Relaxed crystal structures

Sr2YTaO6 (P21/c), relaxed in PBE:
{"group": "P2_1/c", "cell": {"a": 5.839, "b": 5.927, "c": 10.131, "beta": 124.99}, "sites": [["Sr", "4e", 0.2582, 0.0367, 0.7494], ["Y", "2a", 0, 0, 0], ["Ta", "2d", 0.5, 0, 0.5], ["O", "4e", 0.1835, 0.0249, 0.2654], ["O", "4e", 0.2676, 0.6974, 0.0414], ["O", "4e", 0.3509, 0.2259, 0.0456]]}

Sr2CrTaO6 (I4/m), relaxed in PBE:
{"group": "I4/m", "cell": {"a": 5.598, "c": 7.959}, "sites": [["Sr", "4d", 0, 0.5, 0.25], ["Cr", "2a", 0, 0, 0], ["Ta", "2b", 0, 0, 0.5], ["O", "4e", 0, 0, 0.2494], ["O", "8h", 0.2224, 0.2769, 0]]}

Sr2RhTaO6 (P21/c), relaxed in PBE:
{"group": "P2_1/c", "cell": {"a": 5.668, "b": 5.645, "c": 9.798, "beta": 125.35}, "sites": [["Sr", "4e", 0.2521, 0.0182, 0.7491], ["Rh", "2a", 0, 0, 0], ["Ta", "2d", 0.5, 0, 0.5], ["O", "4e", 0.2006, 0.006, 0.2538], ["O", "4e", 0.2566, 0.722, 0.0271], ["O", "4e", 0.3066, 0.2287, 0.0279]]}

Sr2GaTaO6 (I4/m), relaxed in PBE:
{"group": "I4/m", "cell": {"a": 5.61, "c": 8.016}, "sites": [["Sr", "4d", 0, 0.5, 0.25], ["Ga", "2a", 0, 0, 0], ["Ta", "2b", 0, 0, 0.5], ["O", "4e", 0, 0, 0.2511], ["O", "8h", 0.2172, 0.2844, 0]]}

Ga2O3 (R-3c), relaxed in PBE:
{"group": "R-3c", "cell": {"a": 5.058, "c": 13.622}, "sites": [["Ga", "12c", 0, 0, 0.3558], ["O", "18e", 0.303, 0, 0.25]]}

Sr2TaVO6 (C2/m), relaxed in PBE:
{"group": "C2/m", "cell": {"a": 9.738, "b": 5.626, "c": 5.639, "beta": 125.36}, "sites": [["Sr", "4i", 0.2497, 0, 0.7488], ["Ta", "2a", 0, 0, 0], ["V", "2d", 0, 0.5, 0.5], ["O", "4i", 0.2507, 0, 0.2177], ["O", "8j", 0.0166, 0.2505, 0.2671]]}

Sr3TaAs3O (R3m), relaxed in PBE:
{"group": "R3m", "cell": {"a": 10.656, "c": 6.4}, "sites": [["Ta", "3a", 0, 0, 0], ["O", "3a", 0, 0, 0.2916], ["As", "9b", 0.13, 0.87, 0.892], ["Sr", "9b", 0.1345, 0.8655, 0.4016]]}

NaSr3TaAs4 (R3m), relaxed in PBE:
{"group": "R3m", "cell": {"a": 9.293, "c": 10.81}, "sites": [["Ta", "3a", 0, 0, 0], ["As", "3a", 0, 0, 0.2375], ["As", "9b", 0.8537, 0.1463, 0.9323], ["Sr", "9b", 0.1857, 0.8143, 0.1112], ["Na", "3a", 0, 0, 0.7232]]}

NaSr3TaAs4 (C2), relaxed in PBE:
{"group": "C2", "cell": {"a": 13.529, "b": 10.916, "c": 7.428, "beta": 90.46}, "sites": [["Sr", "4c", 0.1221, 0.12, 0.3189], ["Sr", "4c", 0.1189, 0.8646, 0.7664], ["Sr", "2a", 0, 0.3835, 0], ["Sr", "2b", 0, 0.5812, 0.5], ["Ta", "4c", 0.2031, 0.3615, 0.6502], ["Na", "4c", 0.1972, 0.6197, 0.1529], ["As", "4c", 0.1043, 0.1787, 0.7551], ["As", "4c", 0.1119, 0.8335, 0.3181], ["As", "4c", 0.1596, 0.3943, 0.3313], ["As", "4c", 0.1548, 0.556, 0.7966]]}

Sr3TaCuAs4 (C2), relaxed in PBE:
{"group": "C2", "cell": {"a": 13.149, "b": 10.388, "c": 7.295, "beta": 96.44}, "sites": [["Sr", "4c", 0.1222, 0.12, 0.343], ["Sr", "4c", 0.1447, 0.8697, 0.8548], ["Sr", "2a", 0, 0.4075, 0], ["Sr", "2b", 0, 0.5988, 0.5], ["Ta", "4c", 0.2112, 0.3637, 0.6769], ["Cu", "4c", 0.2016, 0.6254, 0.1863], ["As", "4c", 0.1122, 0.1768, 0.7809], ["As", "4c", 0.1004, 0.8154, 0.2721], ["As", "4c", 0.163, 0.4186, 0.3488], ["As", "4c", 0.1761, 0.5603, 0.8487]]}

Sr2LuTaO6 (P21/c), relaxed in PBE:
{"group": "P2_1/c", "cell": {"a": 5.812, "b": 5.876, "c": 10.078, "beta": 125.07}, "sites": [["Sr", "4e", 0.2572, 0.0332, 0.7498], ["Lu", "2a", 0, 0, 0], ["Ta", "2d", 0.5, 0, 0.5], ["O", "4e", 0.1868, 0.0206, 0.2629], ["O", "4e", 0.2652, 0.7018, 0.0388], ["O", "4e", 0.3421, 0.2257, 0.0417]]}

Sr2FeTaO6 (I4/m), relaxed in PBE:
{"group": "I4/m", "cell": {"a": 5.636, "c": 8.082}, "sites": [["Sr", "4d", 0, 0.5, 0.25], ["Fe", "2a", 0, 0, 0], ["Ta", "2b", 0, 0, 0.5], ["O", "4e", 0, 0, 0.2528], ["O", "8h", 0.2121, 0.2934, 0]]}
